Relaxed structures from a DFT study of these cases:
- an O vacancy with added NH near the interface of amorphous HfO2 on amorphous In2O3
- an O vacancy near the interface of amorphous HfO2 on amorphous In2O3

They can include metastable forms and reference structures, such as a clean host or a free molecule. Learned potentials proposed many of the starting structures, and made any amorphous part.

A periodic cell (HHf40In52NO157, charge +3, net moment 1 μB), relaxed in r2SCAN:
251
Lattice="11 0 0 0 11 0 0 0 26.2338" pbc="T T T"
O 7.772 3.744 0.011
O 9.542 7.156 0.236
Hf 7.717 8.153 0.19
Hf 5.758 5.399 0.334
O 5.831 9.442 0.28
O 0.009 4.607 0.444
In 1.881 5.681 0.445
O 4.022 6.355 0.487
In 9.806 0.258 0.629
O 1.031 0.853 0.588
O 7.709 0.936 0.743
O 2.717 3.685 1.009
O 2.759 9.681 1.097
In 4.233 8.246 1.271
In 5.712 0.329 1.396
In 0.755 2.921 1.421
O 3.764 1.275 1.602
O 6.66 7.084 1.626
O 8.687 9.37 1.631
In 10.767 8.286 1.837
O 9.882 2.026 1.921
O 1.573 7.184 2.009
In 7.889 2.874 2.06
O 5.637 4.545 2.136
In 2.101 0.145 2.442
O 6.095 1.977 2.678
In 4.202 3.05 2.703
O 0.992 4.721 2.989
O 0.228 10.1 3.05
O 5.638 10.15 3.233
O 1.333 1.935 3.321
O 8.21 4.665 3.264
O 4.334 7.415 3.3
In 7.497 9.161 3.268
In 6.323 6.005 3.473
In 10.152 5.318 3.668
In 2.398 6.368 3.718
O 10.032 7.419 3.713
In 10.268 1.451 3.937
O 8.238 1.953 4.123
O 3.513 4.486 4.19
O 7.094 7.612 4.506
O 2.705 10.491 4.459
In 6.357 0.895 4.581
O 4.362 1.972 4.669
In 1.586 3.567 4.692
In 4.288 8.98 4.758
O 10.407 3.413 4.942
O 7.925 10.356 4.924
In 0.825 9.504 4.995
O 2.287 7.96 5.196
In 8.174 3.692 5.349
O 6.344 5.02 5.428
In 8.907 7.528 5.562
O 10.726 0.407 5.665
O 1.306 5.534 5.659
In 4.778 3.651 5.857
O 9.235 5.516 5.867
In 3.248 0.788 6.065
O 5.13 10.597 6.103
O 6.697 2.404 6.253
O 1.906 2.492 6.44
O 10.385 8.809 6.465
O 4.636 7.804 6.578
In 9.021 10.506 6.626
In 2.663 6.685 6.937
In 10.815 4.846 7.045
In 6.022 6.241 7.204
O 7.668 7.763 7.231
O 4.153 5.097 7.3
In 0.351 1.511 7.436
O 4.213 2.187 7.545
O 1.879 10.719 7.473
O 9.884 3.059 7.739
In 5.788 9.225 7.754
In 6.08 1.351 7.921
O 7.418 10.694 8.024
O 1.539 4.929 8.274
O 10.136 0.045 8.401
O 1.612 7.656 8.491
In 0.337 9.264 8.508
In 2.975 3.523 8.575
O 7.267 5.022 8.634
O 4.756 10.754 8.924
O 9.991 5.691 9.045
In 8.264 7.032 9.146
O 5.955 7.552 9.056
In 2.773 0.203 9.336
O 1.511 1.958 9.271
In 9.037 3.753 9.491
O 9.568 8.725 9.646
O 6.497 2.176 9.805
In 1.005 6.125 9.858
In 8.528 10.605 9.937
In 6.021 4.286 10.16
O 4.008 4.089 10.251
O 1.196 10.249 10.459
O 9.224 1.568 10.6
In 5.468 0.567 10.825
O 6.673 9.866 10.799
In 0.334 1.366 10.912
O 10.705 3.564 11.134
In 5.664 7.94 11.094
O 3.492 0.925 11.226
O 7.913 7.277 11.227
O 3.552 7.548 11.178
O 7.921 4.148 11.283
O 0.507 7.376 11.428
O 1.774 5.088 11.55
O 5.78 5.813 11.647
In 9.673 8.258 11.865
In 2.007 8.784 11.867
In 3.737 5.499 11.99
O 8.958 10.259 12.11
In 7.926 2.292 12.269
H 9.424 4.254 12.313
N 10.36 3.84 12.387
O 6.405 0.988 12.592
O 1.079 1.604 12.84
In 7.627 5.853 12.775
In 3.158 2.176 12.866
In 0.458 5.712 13.033
O 4.424 3.729 13.112
O 5.793 8.528 13.148
In 7.08 10.112 13.271
O 9.56 6.655 13.354
O 0.142 9.068 13.394
O 3.124 9.189 13.533
O 9.3 1.751 13.826
In 10.092 10.817 13.808
O 7.166 3.468 13.991
O 1.504 4.136 14.245
O 4.011 6.144 14.167
O 3.663 1.092 14.566
Hf 0.215 2.683 14.588
O 6.775 5.971 14.631
O 8.74 9.345 14.708
Hf 5.383 4.339 14.812
Hf 4.484 8.172 14.752
In 2.236 10.552 14.802
O 0.842 6.583 14.869
O 6.939 0.4 15.127
O 0.468 0.598 15.188
Hf 10.518 8.082 15.265
Hf 7.956 2.302 15.522
O 9.707 3.734 15.483
Hf 2.48 5.573 15.582
O 6.192 8.478 15.778
O 1.245 8.972 15.755
O 3.589 3.897 15.912
O 3.873 9.845 16.053
Hf 4.921 0.699 16.181
O 5.925 2.684 16.185
O 9.236 6.612 16.261
O 3.369 7.271 16.349
O 9.165 0.917 16.471
Hf 7.147 6.894 16.472
Hf 8.055 10.172 16.546
O 0.906 2.519 16.557
O 5.68 5.416 16.727
O 10.058 9.479 16.915
Hf 9.434 4.795 17.207
Hf 0.096 0.834 17.424
O 8.067 3.312 17.353
O 1.753 5.117 17.38
Hf 2.292 8.606 17.422
O 6.232 10.789 17.47
O 3.654 1.242 17.599
Hf 2.58 3.181 17.668
O 7.835 8.44 17.744
O 1.512 10.484 17.922
Hf 6.272 4.046 17.998
O 0.647 7.553 18.065
O 7.688 5.658 18.222
O 4.418 3.505 18.536
O 10.607 4.514 18.739
Hf 9.942 8.686 18.835
O 8.465 10.477 18.783
O 1.485 1.762 18.925
O 10.058 1.641 19.017
Hf 6.558 9.749 19.142
O 3.212 9.144 19.192
O 5.843 7.906 19.341
Hf 2.932 0.236 19.39
Hf 1.195 5.894 19.352
O 3.12 6.384 19.508
O 2.137 3.967 19.634
O 9.041 7.274 19.893
O 4.975 10.813 19.909
Hf 0.223 3.006 20.128
O 6.152 4.52 20.06
Hf 7.152 6.456 20.195
O 10.482 9.991 20.246
Hf 8.935 0.668 20.432
Hf 4.106 3.731 20.518
Hf 4.03 7.735 20.487
O 7.202 1.865 20.592
O 0.479 7.514 20.581
O 3.663 1.774 20.778
O 7.198 10.302 21.054
O 0.277 4.976 21.152
O 1.919 10.825 21.194
O 9.577 2.548 21.343
O 8.435 5.193 21.273
Hf 5.629 0.848 21.549
O 5.479 6.698 21.456
Hf 0.847 9.165 21.712
Hf 7.456 3.554 21.837
Hf 9.897 6.591 21.825
O 1.083 2.533 21.981
O 3.197 4.776 21.966
O 7.798 7.641 21.99
O 2.777 8.147 22
O 5.373 2.915 22.144
O 9.318 0.188 22.382
O 10.017 8.581 22.619
O 4.251 10.985 22.728
Hf 2.458 1.124 22.822
Hf 8.059 9.607 22.881
Hf 1.317 4.494 22.996
O 0.695 6.529 23.144
O 6.451 4.849 23.182
Hf 10.221 1.85 23.3
Hf 6.442 6.872 23.342
O 6.782 0.397 23.523
O 8.202 2.853 23.537
Hf 4.437 4.447 23.609
O 6.16 8.904 23.616
O 0.8 0.661 23.827
O 2.994 2.869 23.808
O 1.167 9.101 23.795
O 9.276 6.319 23.881
O 4.521 6.501 23.874
O 10.763 3.723 24.01
Hf 2.618 7.366 23.951
O 2.495 5.269 24.503
Hf 5.018 10.348 24.521
Hf 10.484 7.92 24.658
O 8.595 9.05 24.787
O 3.127 0.47 24.863
O 3.53 8.94 24.922
O 9.344 1.202 25.044
Hf 7.409 1.824 25.099
In 9.425 4.823 25.359
O 6.894 6.603 25.358
O 5.015 3.874 25.48
Hf 1.768 10.129 25.543
O 5.478 1.13 25.606
O 1.296 7.413 25.578
In 3.553 2.27 25.874
O 10.872 9.52 26.226

A periodic cell (HHf40In52NO157, charge +1, net moment 1 μB), relaxed in r2SCAN:
251
Lattice="11 0 0 0 11 0 0 0 26.2338" pbc="T T T"
Hf 7.716 8.138 0.191
Hf 5.64 5.441 0.301
O 9.524 7.165 0.265
O 5.822 9.47 0.269
O 10.957 4.581 0.401
In 1.818 5.665 0.483
O 3.927 6.396 0.493
O 1.03 0.841 0.573
In 9.809 0.234 0.65
O 7.698 0.902 0.754
O 2.685 3.671 0.987
O 2.759 9.671 1.112
In 4.272 8.264 1.316
In 5.69 0.346 1.394
In 0.72 2.91 1.401
O 3.744 1.275 1.592
O 6.519 7.153 1.593
O 8.66 9.378 1.626
In 10.741 8.309 1.845
O 9.864 2.003 1.917
In 7.877 2.873 2.029
O 1.52 7.192 2.014
O 5.588 4.585 2.092
In 2.087 0.151 2.443
O 6.069 2.007 2.656
In 4.178 3.069 2.673
O 0.942 4.709 2.898
O 0.196 10.141 3.034
O 8.168 4.694 3.165
O 5.598 10.182 3.235
O 1.303 1.939 3.297
O 4.296 7.453 3.336
In 7.483 9.243 3.283
In 6.298 6.041 3.435
In 10.109 5.357 3.575
In 2.36 6.411 3.715
O 10.001 7.46 3.68
In 10.239 1.477 3.956
O 8.209 2.004 4.09
O 3.481 4.52 4.125
O 7.094 7.646 4.446
O 2.664 10.559 4.489
In 6.311 0.952 4.592
O 4.311 2.012 4.641
In 1.573 3.584 4.624
In 4.238 9.045 4.783
O 10.39 3.461 4.892
O 7.9 10.442 4.926
In 0.773 9.572 4.998
O 2.239 8.031 5.175
In 8.116 3.739 5.3
O 6.305 5.086 5.383
O 1.28 5.588 5.515
In 8.884 7.577 5.551
O 10.696 0.459 5.692
O 9.177 5.556 5.672
In 4.75 3.714 5.808
In 3.202 0.861 6.121
O 5.089 10.684 6.121
O 6.663 2.455 6.219
O 1.838 2.552 6.41
O 10.341 8.866 6.439
O 4.577 7.925 6.605
In 8.976 10.543 6.665
In 10.755 4.838 6.836
In 2.598 6.728 6.886
O 7.568 7.926 7.143
O 4.098 5.201 7.189
In 5.951 6.355 7.17
In 0.318 1.594 7.513
O 4.204 2.329 7.471
O 1.872 10.88 7.582
O 9.804 3.128 7.666
In 5.697 9.38 7.825
In 6.04 1.452 7.941
O 1.469 4.966 8.112
O 7.398 10.803 8.075
O 10.109 0.106 8.401
O 1.533 7.664 8.388
In 2.956 3.633 8.512
O 9.817 5.962 8.515
In 0.415 9.377 8.521
O 7.186 5.17 8.56
In 8.184 7.235 9.045
O 4.703 10.944 8.993
O 5.923 7.7 9.069
O 1.53 2.128 9.31
In 9.011 3.984 9.415
In 2.703 0.33 9.572
In 0.639 6.142 9.572
O 9.626 8.803 9.617
O 6.471 2.302 9.768
In 8.618 10.842 9.999
O 4.033 4.346 10.081
In 6.046 4.386 10.148
O 1.411 9.929 10.379
O 9.394 1.877 10.615
O 10.693 4.49 10.606
O 6.66 10.004 10.84
In 5.49 0.777 10.94
In 0.44 2.607 11.048
O 7.954 7.359 11.14
In 5.678 8.009 11.136
O 7.886 4.297 11.229
O 3.594 7.395 11.24
O 3.507 1.136 11.371
O 0.633 7.043 11.409
O 5.793 5.892 11.668
In 9.8 8.246 11.707
O 1.988 4.169 11.886
In 2.053 8.605 11.864
In 3.752 5.391 11.965
O 9.043 10.248 12.038
In 8.229 2.536 12.355
O 6.726 1.14 12.529
In 7.679 5.934 12.675
In 0.407 5.341 12.756
O 0.832 1.606 12.853
In 2.959 2.4 13.04
O 4.579 3.677 13.105
N 9.852 3.93 13.132
O 5.881 8.605 13.184
O 0.269 9.018 13.178
In 7.196 10.213 13.21
O 9.573 6.807 13.306
O 3.171 9.083 13.544
In 10.348 10.861 13.538
H 9.305 4.413 13.852
O 9.272 1.591 14.021
O 7.211 3.455 14.145
O 4.051 6.066 14.168
O 1.563 3.84 14.413
O 0.927 6.401 14.509
O 3.61 1.069 14.591
O 6.849 5.991 14.567
Hf 4.543 8.09 14.732
O 8.938 9.35 14.737
Hf 0.16 2.534 14.778
Hf 5.451 4.321 14.793
In 2.262 10.432 14.81
Hf 10.521 7.838 14.953
O 6.932 0.325 15.142
O 0.504 0.465 15.218
Hf 2.474 5.479 15.522
Hf 7.92 2.212 15.606
O 9.694 3.623 15.68
O 1.142 8.784 15.687
O 6.208 8.405 15.828
O 3.639 3.866 15.943
O 3.883 9.758 16.047
Hf 4.926 0.64 16.161
O 5.906 2.608 16.249
O 9.334 6.52 16.207
O 3.346 7.194 16.312
Hf 7.219 6.851 16.422
Hf 8.162 10.128 16.54
O 9.147 0.914 16.597
O 0.886 2.374 16.687
O 5.742 5.402 16.689
O 10.169 9.695 17.153
Hf 9.408 4.739 17.311
O 1.728 5.051 17.348
Hf 2.264 8.524 17.359
O 6.252 10.702 17.449
Hf 0.062 0.647 17.5
O 8.031 3.254 17.474
O 3.694 1.194 17.621
Hf 2.583 3.095 17.649
O 7.979 8.382 17.706
O 1.661 10.431 17.82
Hf 6.243 4.021 17.99
O 0.668 7.48 18.115
O 7.692 5.646 18.229
O 4.407 3.467 18.55
O 10.614 4.445 18.803
Hf 9.98 8.617 18.856
O 8.411 10.425 18.874
O 1.5 1.623 19.011
O 10.066 1.556 19.08
Hf 6.549 9.693 19.121
O 3.197 9.014 19.177
O 5.871 7.828 19.332
Hf 2.949 0.142 19.364
Hf 1.219 5.813 19.355
O 2.128 3.872 19.617
O 3.163 6.229 19.57
O 9.056 7.192 19.924
O 4.971 10.738 19.903
Hf 0.243 2.91 20.142
O 6.155 4.474 20.069
Hf 7.162 6.403 20.205
O 10.532 9.929 20.249
Hf 8.91 0.618 20.459
Hf 4.101 3.679 20.517
Hf 4.037 7.652 20.482
O 7.197 1.812 20.618
O 0.503 7.433 20.608
O 3.689 1.712 20.783
O 7.146 10.244 21.093
O 0.303 4.911 21.179
O 1.965 10.732 21.212
O 8.439 5.134 21.301
O 9.576 2.499 21.373
Hf 5.615 0.788 21.54
O 5.492 6.65 21.485
Hf 0.871 9.091 21.72
Hf 7.46 3.498 21.849
Hf 9.913 6.528 21.828
O 1.091 2.457 21.997
O 3.194 4.716 21.977
O 7.801 7.598 22.001
O 2.802 8.054 22.018
O 5.374 2.87 22.159
O 9.317 0.121 22.395
O 10.025 8.523 22.625
O 4.264 10.926 22.738
Hf 2.469 1.054 22.817
Hf 8.046 9.552 22.882
Hf 1.325 4.438 23.008
O 6.466 4.79 23.208
O 0.682 6.469 23.178
Hf 10.231 1.781 23.304
Hf 6.469 6.813 23.358
O 6.789 0.334 23.551
O 8.215 2.805 23.551
Hf 4.446 4.388 23.605
O 6.161 8.838 23.654
O 0.812 0.589 23.829
O 2.991 2.815 23.808
O 1.178 9.039 23.801
O 9.252 6.274 23.89
O 4.55 6.433 23.933
O 10.769 3.65 24.007
Hf 2.63 7.308 23.982
O 2.493 5.222 24.511
Hf 5.028 10.307 24.541
Hf 10.479 7.871 24.665
O 8.595 9.012 24.789
O 3.132 0.422 24.865
O 3.531 8.898 24.931
O 9.353 1.139 25.049
Hf 7.415 1.764 25.103
In 9.382 4.725 25.298
O 6.912 6.555 25.381
O 4.974 3.86 25.496
Hf 1.771 10.086 25.543
O 5.465 1.127 25.597
O 1.282 7.377 25.587
In 3.521 2.24 25.866
O 7.779 3.652 26.207
O 10.872 9.501 26.222

A periodic cell (HHf40In52NO157, charge +2, net moment 2 μB), relaxed in r2SCAN:
251
Lattice="11 0 0 0 11 0 0 0 26.2338" pbc="T T T"
Hf 7.713 8.142 0.194
Hf 5.652 5.439 0.304
O 9.523 7.173 0.268
O 5.818 9.473 0.272
O 10.956 4.585 0.4
In 1.819 5.665 0.474
O 3.933 6.391 0.483
O 1.025 0.849 0.574
In 9.803 0.24 0.653
O 7.693 0.912 0.755
O 2.682 3.677 0.989
O 2.75 9.68 1.112
In 4.254 8.266 1.292
In 5.684 0.351 1.393
In 0.715 2.915 1.401
O 3.74 1.282 1.593
O 6.526 7.148 1.59
O 8.657 9.386 1.628
In 10.739 8.313 1.84
O 9.859 2.012 1.921
In 7.871 2.879 2.029
O 1.519 7.195 2.004
O 5.585 4.587 2.098
In 2.081 0.161 2.442
O 6.063 2.012 2.66
In 4.173 3.076 2.674
O 0.933 4.714 2.906
O 0.189 10.148 3.03
O 8.162 4.701 3.174
O 5.591 10.193 3.242
O 1.296 1.946 3.304
O 4.294 7.456 3.322
In 7.477 9.253 3.28
In 6.271 6.06 3.434
In 10.103 5.367 3.578
In 2.354 6.413 3.705
O 10.011 7.47 3.691
In 10.234 1.487 3.959
O 8.204 2.009 4.094
O 3.475 4.529 4.133
O 7.09 7.655 4.445
O 2.654 10.562 4.49
In 6.304 0.959 4.587
O 4.299 2.021 4.646
In 1.569 3.589 4.627
In 4.231 9.052 4.766
O 10.384 3.469 4.915
O 7.889 10.445 4.931
In 0.762 9.565 4.985
O 2.235 8.033 5.162
In 8.092 3.757 5.278
O 6.283 5.099 5.381
O 1.274 5.592 5.522
In 8.877 7.587 5.547
O 10.695 0.467 5.694
O 9.161 5.565 5.693
In 4.736 3.72 5.815
In 3.191 0.867 6.114
O 5.082 10.695 6.125
O 6.649 2.471 6.214
O 1.834 2.567 6.425
O 10.334 8.875 6.444
O 4.571 7.921 6.588
In 8.974 10.559 6.659
In 10.745 4.821 6.828
In 2.598 6.731 6.869
O 7.558 7.924 7.145
O 4.092 5.197 7.225
In 5.945 6.357 7.159
In 0.315 1.598 7.515
O 4.192 2.331 7.487
O 1.865 10.89 7.582
O 9.815 3.131 7.713
In 5.694 9.379 7.798
In 6.033 1.452 7.923
O 1.453 4.967 8.112
O 7.394 10.809 8.075
O 10.105 0.111 8.406
O 1.531 7.678 8.368
In 2.939 3.635 8.516
In 0.404 9.383 8.505
O 7.147 5.176 8.58
O 9.791 5.941 8.561
In 8.156 7.236 9.049
O 4.701 10.933 8.989
O 5.907 7.715 9.067
O 1.519 2.124 9.344
In 9.01 4.012 9.434
In 0.637 6.167 9.544
In 2.7 0.321 9.556
O 9.611 8.804 9.611
O 6.432 2.319 9.757
In 8.608 10.818 9.986
In 5.988 4.38 10.145
O 3.937 4.31 10.178
O 1.395 9.935 10.376
O 9.343 1.853 10.614
O 10.774 4.456 10.643
O 6.668 10.002 10.846
In 5.497 0.764 10.904
In 0.356 2.494 11.057
O 7.941 7.364 11.148
In 5.663 8.022 11.125
O 7.875 4.296 11.227
O 3.582 7.401 11.252
O 3.518 1.091 11.365
O 0.616 7.067 11.373
O 5.787 5.898 11.646
In 9.78 8.261 11.697
In 2.048 8.625 11.863
In 3.778 5.433 12.046
O 1.975 4.228 12.14
O 9.026 10.25 12.055
In 8.189 2.521 12.348
O 6.672 1.149 12.538
In 0.26 5.42 12.708
In 7.652 5.934 12.671
O 0.88 1.569 12.839
In 3.059 2.296 13.042
O 4.604 3.668 13.113
N 9.89 3.831 13.118
O 5.877 8.597 13.179
O 0.259 8.973 13.181
In 7.162 10.224 13.2
O 9.568 6.774 13.285
O 3.167 9.072 13.554
In 10.31 10.791 13.597
H 9.295 4.311 13.802
O 9.297 1.579 14.01
O 7.243 3.456 14.144
O 4.075 6.072 14.179
O 1.718 3.759 14.285
O 0.906 6.319 14.515
O 3.649 1.015 14.602
O 6.85 5.982 14.57
Hf 0.179 2.503 14.718
Hf 4.56 8.099 14.746
Hf 5.475 4.304 14.809
O 8.976 9.313 14.764
In 2.27 10.409 14.84
Hf 10.538 7.809 14.971
O 6.968 0.31 15.138
O 0.509 0.45 15.202
Hf 2.496 5.5 15.53
Hf 7.942 2.2 15.605
O 9.741 3.603 15.666
O 1.151 8.748 15.69
O 6.231 8.403 15.826
O 3.633 3.866 15.934
O 3.897 9.737 16.066
Hf 4.95 0.628 16.186
O 5.919 2.6 16.235
O 9.341 6.501 16.192
O 3.357 7.186 16.317
Hf 7.234 6.845 16.432
O 9.173 0.912 16.586
O 0.942 2.379 16.61
Hf 8.187 10.119 16.56
O 5.753 5.389 16.693
O 10.198 9.716 17.181
Hf 9.429 4.723 17.295
O 1.723 5.049 17.329
Hf 2.279 8.518 17.386
Hf 0.087 0.661 17.49
O 8.047 3.247 17.454
O 6.277 10.696 17.451
O 3.718 1.198 17.626
Hf 2.593 3.1 17.656
O 8.011 8.368 17.698
O 1.686 10.436 17.797
Hf 6.266 4.017 18.003
O 0.672 7.479 18.111
O 7.712 5.636 18.227
O 4.418 3.48 18.541
O 10.625 4.437 18.79
Hf 9.999 8.621 18.879
O 8.417 10.42 18.874
O 1.508 1.638 18.974
O 10.081 1.553 19.072
Hf 6.554 9.692 19.137
O 3.206 9.027 19.183
O 5.878 7.828 19.322
Hf 2.961 0.148 19.37
Hf 1.216 5.817 19.36
O 3.153 6.258 19.541
O 2.138 3.881 19.613
O 9.054 7.203 19.929
O 4.98 10.742 19.903
Hf 0.248 2.913 20.142
O 6.166 4.474 20.068
Hf 7.169 6.406 20.21
O 10.537 9.944 20.263
Hf 8.919 0.621 20.458
Hf 4.112 3.677 20.517
Hf 4.041 7.653 20.485
O 7.203 1.817 20.613
O 0.495 7.45 20.596
O 3.693 1.715 20.774
O 7.154 10.247 21.093
O 0.306 4.918 21.167
O 1.966 10.743 21.203
O 8.447 5.137 21.3
O 9.582 2.502 21.367
O 5.495 6.653 21.477
Hf 5.626 0.792 21.55
Hf 0.876 9.101 21.727
Hf 9.913 6.536 21.835
Hf 7.465 3.502 21.85
O 1.099 2.463 21.988
O 3.202 4.723 21.965
O 7.802 7.599 22.005
O 2.802 8.062 22.012
O 5.378 2.872 22.156
O 9.314 0.13 22.397
O 10.026 8.531 22.627
O 4.261 10.93 22.734
Hf 2.471 1.062 22.818
Hf 8.049 9.557 22.887
Hf 1.329 4.444 23.002
O 6.465 4.798 23.2
O 0.691 6.478 23.161
Hf 10.23 1.787 23.307
Hf 6.465 6.822 23.36
O 6.784 0.348 23.542
O 8.219 2.815 23.552
Hf 4.447 4.396 23.603
O 6.16 8.849 23.649
O 0.812 0.595 23.825
O 2.992 2.824 23.802
O 1.181 9.047 23.802
O 9.263 6.28 23.894
O 4.545 6.443 23.919
O 10.774 3.658 23.999
Hf 2.628 7.316 23.981
O 2.496 5.228 24.504
Hf 5.025 10.314 24.54
Hf 10.477 7.88 24.67
O 8.592 9.018 24.792
O 3.131 0.432 24.863
O 3.53 8.904 24.939
O 9.35 1.148 25.051
Hf 7.411 1.774 25.104
In 9.384 4.728 25.297
O 6.912 6.561 25.376
O 4.976 3.864 25.492
Hf 1.767 10.1 25.544
O 5.463 1.13 25.596
O 1.278 7.376 25.582
In 3.522 2.249 25.866
O 7.773 3.664 26.209
O 10.869 9.509 26.22

A periodic cell (HHf40In52NO157), relaxed in r2SCAN:
251
Lattice="11 0 0 0 11 0 0 0 26.2338" pbc="T T T"
Hf 7.716 8.137 0.189
Hf 5.617 5.454 0.294
O 9.521 7.167 0.267
O 5.822 9.475 0.27
O 10.946 4.58 0.394
In 1.804 5.666 0.494
O 3.909 6.408 0.503
In 9.809 0.232 0.649
O 1.032 0.841 0.57
O 7.698 0.896 0.754
O 2.683 3.671 0.982
O 2.761 9.673 1.113
In 4.278 8.273 1.329
In 5.691 0.35 1.394
In 0.717 2.909 1.394
O 3.744 1.277 1.592
O 6.506 7.163 1.593
O 8.656 9.378 1.626
In 10.734 8.316 1.849
O 9.863 2 1.912
In 7.879 2.875 2.027
O 1.511 7.201 2.019
O 5.581 4.593 2.083
In 2.087 0.153 2.442
O 6.068 2.014 2.652
In 4.176 3.074 2.669
O 0.946 4.713 2.874
O 0.194 10.147 3.036
O 8.168 4.697 3.147
O 5.597 10.185 3.233
O 1.305 1.942 3.287
O 4.292 7.466 3.343
In 7.483 9.244 3.286
In 6.319 6.033 3.431
In 10.111 5.359 3.562
In 2.363 6.424 3.715
O 9.986 7.462 3.671
In 10.24 1.477 3.953
O 8.209 2.008 4.087
O 3.481 4.528 4.118
O 7.094 7.646 4.445
O 2.663 10.567 4.489
In 6.307 0.957 4.591
O 4.306 2.02 4.635
In 1.573 3.592 4.61
In 4.238 9.054 4.795
O 10.393 3.468 4.857
O 7.898 10.449 4.921
In 0.773 9.584 5.006
O 2.24 8.043 5.179
In 8.127 3.73 5.315
O 6.314 5.084 5.379
O 1.27 5.601 5.484
O 9.179 5.555 5.646
In 8.883 7.574 5.557
O 10.693 0.463 5.689
In 4.75 3.722 5.805
In 3.193 0.872 6.124
O 5.085 10.696 6.123
O 6.655 2.454 6.21
O 1.822 2.555 6.393
O 10.336 8.87 6.431
O 4.579 7.938 6.613
In 8.971 10.544 6.667
In 10.758 4.849 6.821
In 2.599 6.73 6.882
O 7.562 7.931 7.142
O 4.107 5.214 7.177
In 5.954 6.361 7.173
In 0.316 1.604 7.521
O 4.191 2.346 7.462
O 9.774 3.132 7.6
O 1.871 10.893 7.586
In 5.692 9.386 7.848
In 6.022 1.45 7.93
O 1.495 4.996 8.063
O 7.394 10.809 8.069
O 10.107 0.114 8.394
O 1.542 7.687 8.377
In 2.951 3.643 8.529
O 9.821 6 8.452
In 0.416 9.392 8.533
O 7.19 5.176 8.553
In 8.188 7.236 9.045
O 4.701 10.959 8.994
O 5.927 7.704 9.083
O 1.53 2.141 9.311
In 9.003 3.954 9.385
In 0.631 6.156 9.534
In 2.706 0.348 9.592
O 9.618 8.818 9.611
O 6.469 2.323 9.732
In 8.614 10.866 10.008
O 4.043 4.376 10.072
In 6.058 4.398 10.161
O 1.425 9.93 10.381
O 10.726 4.473 10.463
O 9.405 1.883 10.579
O 6.66 10.024 10.839
In 5.515 0.82 10.949
In 0.438 2.638 11.08
O 7.958 7.337 11.14
O 7.902 4.289 11.207
In 5.702 8.003 11.164
O 3.604 7.4 11.251
O 3.531 1.17 11.371
O 0.608 7.051 11.378
O 5.806 5.887 11.697
In 9.785 8.26 11.704
O 1.978 4.191 11.882
In 2.048 8.594 11.869
In 3.749 5.392 11.971
O 9.05 10.253 12.037
In 8.35 2.579 12.394
O 6.801 1.193 12.493
In 0.321 5.351 12.702
In 7.729 5.877 12.684
O 0.849 1.551 12.832
In 2.952 2.415 13.063
O 4.591 3.676 13.109
N 10.033 3.811 13.176
O 5.874 8.657 13.194
O 0.272 9.004 13.174
In 7.203 10.262 13.21
O 9.557 6.844 13.312
O 3.16 9.082 13.552
In 10.358 10.843 13.552
H 9.45 4.244 13.893
O 9.222 1.501 14.073
O 7.25 3.489 14.17
O 4.047 6.07 14.164
O 1.655 3.779 14.427
O 0.91 6.366 14.498
O 3.63 1.058 14.585
O 6.836 6.02 14.553
Hf 0.129 2.578 14.704
Hf 4.544 8.094 14.731
O 8.934 9.335 14.748
Hf 5.467 4.329 14.787
In 2.253 10.444 14.807
Hf 10.514 7.812 14.95
O 6.904 0.314 15.146
O 0.5 0.485 15.221
Hf 2.471 5.466 15.5
Hf 7.925 2.208 15.63
O 1.133 8.781 15.678
O 9.677 3.566 15.777
O 6.201 8.408 15.845
O 3.668 3.881 15.973
O 3.87 9.755 16.053
Hf 4.926 0.637 16.157
O 5.905 2.606 16.244
O 9.329 6.502 16.217
O 3.338 7.191 16.305
Hf 7.219 6.849 16.414
Hf 8.153 10.112 16.534
O 9.11 0.895 16.648
O 0.876 2.394 16.695
O 5.745 5.41 16.678
O 10.161 9.69 17.152
Hf 9.387 4.721 17.34
O 1.726 5.06 17.343
Hf 2.256 8.525 17.341
Hf 0.061 0.67 17.473
O 7.997 3.241 17.534
O 6.248 10.7 17.461
O 3.685 1.186 17.619
Hf 2.569 3.098 17.625
O 7.972 8.376 17.716
O 1.645 10.43 17.819
Hf 6.217 4.025 17.989
O 0.666 7.482 18.122
O 7.665 5.653 18.239
O 4.4 3.439 18.564
O 10.61 4.447 18.823
Hf 9.97 8.624 18.85
O 8.411 10.403 18.898
O 1.496 1.616 19.023
O 10.065 1.551 19.087
Hf 6.544 9.688 19.123
O 3.184 9.004 19.177
Hf 2.938 0.14 19.35
Hf 1.219 5.811 19.345
O 5.861 7.826 19.342
O 2.12 3.87 19.615
O 3.169 6.211 19.584
O 9.062 7.181 19.925
O 4.961 10.736 19.902
Hf 0.244 2.905 20.139
O 6.141 4.475 20.079
Hf 7.158 6.401 20.201
O 10.529 9.919 20.263
Hf 8.912 0.613 20.459
Hf 4.086 3.676 20.516
Hf 4.031 7.649 20.481
O 7.196 1.805 20.625
O 0.512 7.421 20.62
O 3.679 1.707 20.796
O 7.13 10.241 21.104
O 0.301 4.908 21.191
O 1.966 10.724 21.218
O 8.432 5.132 21.305
O 9.574 2.499 21.378
Hf 5.605 0.785 21.532
O 5.488 6.651 21.496
Hf 0.87 9.085 21.72
Hf 7.454 3.493 21.847
Hf 9.914 6.523 21.823
O 1.088 2.452 22.002
O 3.188 4.716 21.987
O 7.799 7.601 22
O 2.805 8.046 22.029
O 5.37 2.867 22.162
O 9.314 0.118 22.398
O 10.024 8.518 22.629
O 4.268 10.92 22.741
Hf 2.47 1.048 22.812
Hf 8.042 9.549 22.882
Hf 1.321 4.436 23.011
O 6.466 4.783 23.215
O 0.674 6.465 23.194
Hf 10.233 1.776 23.301
Hf 6.475 6.806 23.356
O 6.792 0.324 23.565
O 8.213 2.801 23.55
Hf 4.445 4.382 23.605
O 6.163 8.829 23.667
O 0.813 0.583 23.829
O 2.991 2.81 23.81
O 1.177 9.033 23.804
O 9.24 6.271 23.889
O 10.767 3.643 24.011
O 4.556 6.424 23.954
Hf 2.632 7.302 23.989
O 2.49 5.219 24.517
Hf 5.031 10.305 24.544
Hf 10.478 7.864 24.664
O 8.596 9.011 24.791
O 3.133 0.417 24.865
O 3.531 8.895 24.933
O 9.356 1.136 25.049
Hf 7.416 1.756 25.101
In 9.373 4.716 25.288
O 6.913 6.55 25.387
O 4.968 3.861 25.5
Hf 1.771 10.082 25.541
O 5.463 1.13 25.598
O 1.28 7.378 25.593
In 3.518 2.237 25.865
O 7.784 3.638 26.203
O 10.872 9.501 26.224
